Relaxed structures: CN2OSe2

In CN2OSe2, every N atom was replaced by P, As or Sb. Each began in the structure of CN2OSe2, and the atoms and the lattice relaxed within its symmetry.

CN2OSe2 (P212121), relaxed in r2SCAN+D3(BJ) (VASP):
{"group": "P2_12_12_1", "cell": {"a": 4.427, "b": 9.123, "c": 10.789}, "sites": [["C", "4a", 0.2193, 0.1348, 0.1648], ["N", "4a", 0.1072, 0.3951, 0.0741], ["N", "4a", 0.1323, 0.016, 0.1476], ["O", "4a", 0.0731, 0.3553, 0.6242], ["Se", "4a", 0.1299, 0.6791, 0.6877], ["Se", "4a", 0.138, 0.5782, 0.0435]]}

CP2OSe2 (P212121), unstable to distortion according to a learned potential, relaxed in rev-vdW-DF2 (VASP) (doubtful: two programs disagree under rev-vdW-DF2):
{"group": "P2_12_12_1", "cell": {"a": 4.072, "b": 9.296, "c": 14.06}, "sites": [["C", "4a", 0.2458, 0.8949, 0.6565], ["O", "4a", 0.1508, 0.3999, 0.6718], ["P", "4a", 0.0325, 0.3525, 0.0542], ["P", "4a", 0.1658, 0.9447, 0.1332], ["Se", "4a", 0.1228, 0.5845, 0.0703], ["Se", "4a", 0.1641, 0.7047, 0.6856]]}
